Relaxed point defects in Ti3Se (Cmcm)

Each is one defect in a periodic cell, named by the atoms that it adds and removes. Nearby atoms may have rearranged, and its site needn't be the most stable one. Unless it was free, the lattice is the bulk crystal's, which may come from another functional.

One interstitial F atom (FSe16Ti48), relaxed in r2SCAN with the lattice free:
65
Lattice="-6.8329 0.0026 -8.0062 6.8329 9.5637 -0.0031 13.6658 19.1326 -16.0188" pbc="T T T"
Ti 11.956 24.44 -22.028
Se 13.66 26.471 -22.019
Ti 15.371 27.356 -20.383
Ti 10.251 22.652 -20.339
F 10.251 19.142 -20.018
Ti 8.538 20.493 -19.656
Ti 13.661 25.208 -19.692
Ti 6.847 18.64 -18.06
Se 5.132 16.591 -18.008
Se 10.251 21.423 -17.995
Ti 11.958 23.421 -18.009
Se 15.378 26.145 -18.024
Ti 10.251 18.626 -17.839
Ti 8.53 20.436 -16.356
Ti 11.972 20.436 -16.356
Ti 6.843 15.653 -16.34
Ti 17.084 25.221 -16.341
Ti 3.418 13.057 -15.672
Ti 8.526 17.843 -15.678
Ti 11.976 17.843 -15.678
Ti 13.676 22.63 -15.69
Se 5.132 12.127 -14.018
Ti 5.125 14.862 -14.021
Ti 8.546 14.874 -14.019
Se 6.842 16.905 -14.01
Se 10.251 16.919 -14.008
Ti 13.68 19.643 -13.97
Ti 10.251 19.654 -14.047
Se 15.378 21.701 -14.009
Ti 3.418 13.041 -12.342
Ti 6.828 13.074 -12.337
Ti 8.544 17.845 -12.332
Ti 11.957 17.845 -12.332
Ti 1.712 10.871 -11.688
Ti 5.125 10.871 -11.688
Ti 6.841 15.642 -11.683
Ti 10.251 15.675 -11.678
Ti -0.011 9.073 -10.05
Se -1.709 7.015 -10.011
Ti 3.418 9.062 -9.973
Se 3.418 11.797 -10.012
Se 6.827 11.811 -10.011
Ti 5.123 13.842 -10.001
Ti 8.544 13.854 -9.999
Se 8.537 16.589 -10.002
Ti -0.007 6.087 -8.33
Ti 1.693 10.873 -8.342
Ti 5.143 10.873 -8.342
Ti 10.251 15.659 -8.348
Ti -3.415 3.495 -7.679
Ti 1.697 8.28 -7.664
Ti 5.139 8.28 -7.664
Ti 6.826 13.063 -7.681
Ti 3.418 10.09 -6.181
Se -1.709 2.571 -5.996
Ti 1.711 5.295 -6.011
Se 3.418 7.293 -6.025
Ti 6.822 10.076 -5.96
Se 8.537 12.125 -6.012
Ti 5.131 8.223 -4.364
Ti 0.008 3.508 -4.328
Ti 3.418 6.064 -3.681
Ti -1.702 1.36 -3.637
Se 0.009 2.245 -2.001
Ti 1.713 4.276 -1.992
